Relaxed crystal structures

MoCo3Ni3 (P63/mmc), relaxed in r2SCAN:
{"group": "P6_3/mmc", "cell": {"a": 4.027, "c": 11.659}, "sites": [["Mo", "2a", 0, 0, 0], ["Co", "2b", 0, 0, 0.25], ["Co", "4f", "1/3", "2/3", 0.0578], ["Ni", "2c", "1/3", "2/3", 0.25], ["Ni", "4f", "1/3", "2/3", 0.6491]]}

MoCo3Ni3 (R3), relaxed in r2SCAN:
{"group": "R3", "cell": {"a": 6.679, "c": 6.141}, "sites": [["Mo", "3a", 0, 0, 0], ["Ni", "9b", 0.1387, 0.4271, -0.0031], ["Co", "9b", 0.8613, 0.5685, -0.014]]}

MoCo3Ni3 (P4mm), relaxed in r2SCAN:
{"group": "P4mm", "cell": {"a": 3.536, "c": 25.201}, "sites": [["Mo", "1a", 0, 0, 0], ["Ni", "1b", 0.5, 0.5, -0.001], ["Ni", "2c", 0.5, 0, 0.0735], ["Ni", "1a", 0, 0, 0.1465], ["Mo", "1b", 0.5, 0.5, 0.1464], ["Ni", "2c", 0.5, 0, 0.2197], ["Mo", "1a", 0, 0, 0.2928], ["Ni", "1b", 0.5, 0.5, 0.2929], ["Ni", "2c", 0.5, 0, 0.3661], ["Ni", "1a", 0, 0, 0.4401], ["Mo", "1b", 0.5, 0.5, 0.439], ["Ni", "2c", 0.5, 0, 0.5113], ["Co", "1a", 0, 0, 0.5806], ["Co", "1b", 0.5, 0.5, 0.5833], ["Co", "2c", 0.5, 0, 0.6502], ["Co", "1a", 0, 0, 0.719], ["Co", "1b", 0.5, 0.5, 0.7195], ["Co", "2c", 0.5, 0, 0.7887], ["Co", "1a", 0, 0, 0.8572], ["Co", "1b", 0.5, 0.5, 0.8577], ["Co", "2c", 0.5, 0, 0.9263]]}

MoCo3Ni3 (P21/m), relaxed in r2SCAN:
{"group": "P2_1/m", "cell": {"a": 4.372, "b": 4.967, "c": 28.846, "beta": 90.14}, "sites": [["Mo", "2e", 0.1559, 0.25, 0.0365], ["Ni", "2e", 0.1679, 0.75, 0.0366], ["Ni", "4f", 0.6609, -0.0019, 0.0365], ["Mo", "2e", 0.8461, 0.75, 0.1098], ["Ni", "2e", 0.8337, 0.25, 0.1094], ["Ni", "4f", 0.3408, 0.0015, 0.1096], ["Mo", "2e", 0.1547, 0.25, 0.1825], ["Ni", "2e", 0.1691, 0.75, 0.1828], ["Ni", "4f", 0.6601, -0.0004, 0.1826], ["Mo", "2e", 0.8394, 0.75, 0.2554], ["Ni", "2e", 0.827, 0.25, 0.2551], ["Ni", "4f", 0.3357, 0.0023, 0.2555], ["Co", "2e", 0.159, 0.25, 0.3262], ["Co", "2e", 0.1752, 0.75, 0.3277], ["Co", "4f", 0.6614, 0.0042, 0.3277], ["Co", "2e", 0.8348, 0.75, 0.3943], ["Co", "2e", 0.8389, 0.25, 0.3961], ["Co", "4f", 0.3342, 0.0019, 0.3957], ["Co", "2e", 0.1639, 0.25, 0.4658], ["Co", "2e", 0.164, 0.75, 0.466], ["Co", "4f", 0.6638, 0.0001, 0.4661]]}

MoCo3Ni3 (Imm2), relaxed in r2SCAN:
{"group": "Imm2", "cell": {"a": 2.525, "b": 3.56, "c": 17.688}, "sites": [["Mo", "2a", 0, 0, 0], ["Ni", "2a", 0, 0, 0.575], ["Ni", "2a", 0, 0, 0.1454], ["Co", "2a", 0, 0, 0.7132], ["Co", "2a", 0, 0, 0.2853], ["Co", "2a", 0, 0, 0.8512], ["Ni", "2a", 0, 0, 0.4235]]}

MoCo3Ni3 (Pmmn), relaxed in r2SCAN:
{"group": "Pmmn", "origin": 2, "cell": {"a": 3.487, "b": 3.524, "c": 26.487}, "sites": [["Mo", "2a", 0.25, 0.25, 0.0704], ["Mo", "2a", 0.25, 0.25, 0.7891], ["Co", "2a", 0.25, 0.25, 0.3483], ["Co", "2a", 0.25, 0.25, 0.6517], ["Co", "2b", 0.25, 0.75, 0.2813], ["Co", "2b", 0.25, 0.75, 0.4061], ["Co", "2b", 0.25, 0.75, 0.578], ["Co", "2b", 0.25, 0.75, 0.7173], ["Ni", "2a", 0.25, 0.25, 0.212], ["Ni", "2a", 0.25, 0.25, 0.9297], ["Ni", "2b", 0.25, 0.75, 0], ["Ni", "2b", 0.25, 0.75, 0.1404], ["Ni", "2b", 0.25, 0.75, 0.4894], ["Ni", "2b", 0.25, 0.75, 0.8595]]}

MoCo3Ni3 (P4mm), relaxed in r2SCAN:
{"group": "P4mm", "cell": {"a": 3.535, "c": 50.426}, "sites": [["Mo", "1a", 0, 0, 0], ["Ni", "1b", 0.5, 0.5, -0.0005], ["Ni", "2c", 0.5, 0, 0.0367], ["Ni", "1a", 0, 0, 0.0733], ["Mo", "1b", 0.5, 0.5, 0.0732], ["Ni", "2c", 0.5, 0, 0.1098], ["Mo", "1a", 0, 0, 0.1464], ["Ni", "1b", 0.5, 0.5, 0.1464], ["Ni", "2c", 0.5, 0, 0.183], ["Ni", "1a", 0, 0, 0.2196], ["Mo", "1b", 0.5, 0.5, 0.2196], ["Ni", "2c", 0.5, 0, 0.2562], ["Mo", "1a", 0, 0, 0.2928], ["Ni", "1b", 0.5, 0.5, 0.2928], ["Ni", "2c", 0.5, 0, 0.3293], ["Ni", "1a", 0, 0, 0.3659], ["Mo", "1b", 0.5, 0.5, 0.3659], ["Ni", "2c", 0.5, 0, 0.4025], ["Mo", "1a", 0, 0, 0.4391], ["Ni", "1b", 0.5, 0.5, 0.4391], ["Ni", "2c", 0.5, 0, 0.4757], ["Ni", "1a", 0, 0, 0.5127], ["Mo", "1b", 0.5, 0.5, 0.5122], ["Ni", "2c", 0.5, 0, 0.5483], ["Co", "1a", 0, 0, 0.5829], ["Co", "1b", 0.5, 0.5, 0.5842], ["Co", "2c", 0.5, 0, 0.6177], ["Co", "1a", 0, 0, 0.6522], ["Co", "1b", 0.5, 0.5, 0.6523], ["Co", "2c", 0.5, 0, 0.6869], ["Co", "1a", 0, 0, 0.7214], ["Co", "1b", 0.5, 0.5, 0.7215], ["Co", "2c", 0.5, 0, 0.756], ["Co", "1a", 0, 0, 0.7906], ["Co", "1b", 0.5, 0.5, 0.7906], ["Co", "2c", 0.5, 0, 0.8252], ["Co", "1a", 0, 0, 0.8597], ["Co", "1b", 0.5, 0.5, 0.8598], ["Co", "2c", 0.5, 0, 0.8944], ["Co", "1a", 0, 0, 0.9287], ["Co", "1b", 0.5, 0.5, 0.9289], ["Co", "2c", 0.5, 0, 0.9632]]}

MoCo3Ni3 (P63/m), relaxed in r2SCAN:
{"group": "P6_3/m", "cell": {"a": 6.668, "c": 4.098}, "sites": [["Mo", "2c", "1/3", "2/3", 0.25], ["Ni", "6h", 0.4747, 0.0914, 0.25], ["Co", "6h", 0.1904, 0.2272, 0.25]]}

MoCo3Ni3 (P21/m), relaxed in r2SCAN:
{"group": "P2_1/m", "cell": {"a": 5.01, "b": 4.103, "c": 15.335, "beta": 94.46}, "sites": [["Ni", "2e", 0.7972, 0.25, 0.688], ["Ni", "2e", 0.2926, 0.25, 0.6878], ["Mo", "2e", 0.0801, 0.25, 0.8316], ["Ni", "2e", 0.5813, 0.25, 0.8356], ["Co", "2e", 0.8689, 0.25, 0.9772], ["Co", "2e", 0.373, 0.25, 0.9784], ["Ni", "2e", 0.161, 0.25, 0.1179], ["Ni", "2e", 0.6559, 0.25, 0.1192], ["Mo", "2e", 0.4432, 0.25, 0.2624], ["Ni", "2e", 0.944, 0.25, 0.2654], ["Co", "2e", 0.2242, 0.25, 0.4092], ["Co", "2e", 0.7318, 0.25, 0.4092], ["Co", "2e", 0.012, 0.25, 0.5478], ["Co", "2e", 0.5115, 0.25, 0.545]]}

MoCo3Ni3 (P21/m), relaxed in r2SCAN:
{"group": "P2_1/m", "cell": {"a": 4.38, "b": 4.116, "c": 26.192, "beta": 94.67}, "sites": [["Mo", "2e", 0.0364, 0.25, 0.2597], ["Mo", "2e", 0.132, 0.25, 0.452], ["Mo", "2e", 0.2282, 0.25, 0.646], ["Co", "2e", 0.2978, 0.25, 0.7433], ["Co", "2e", 0.3306, 0.25, 0.8373], ["Co", "2e", 0.3793, 0.25, 0.9302], ["Co", "2e", 0.4211, 0.25, 0.0235], ["Co", "2e", 0.4705, 0.25, 0.1171], ["Co", "2e", 0.8596, 0.25, 0.8834], ["Co", "2e", 0.8982, 0.25, 0.9765], ["Co", "2e", 0.9445, 0.25, 0.0691], ["Co", "2e", 0.9866, 0.25, 0.1616], ["Ni", "2e", 0.0982, 0.25, 0.3559], ["Ni", "2e", 0.1926, 0.25, 0.5482], ["Ni", "2e", 0.512, 0.25, 0.2106], ["Ni", "2e", 0.563, 0.25, 0.3074], ["Ni", "2e", 0.6143, 0.25, 0.4034], ["Ni", "2e", 0.6605, 0.25, 0.5003], ["Ni", "2e", 0.7079, 0.25, 0.5963], ["Ni", "2e", 0.7572, 0.25, 0.6935], ["Ni", "2e", 0.8066, 0.25, 0.7902]]}
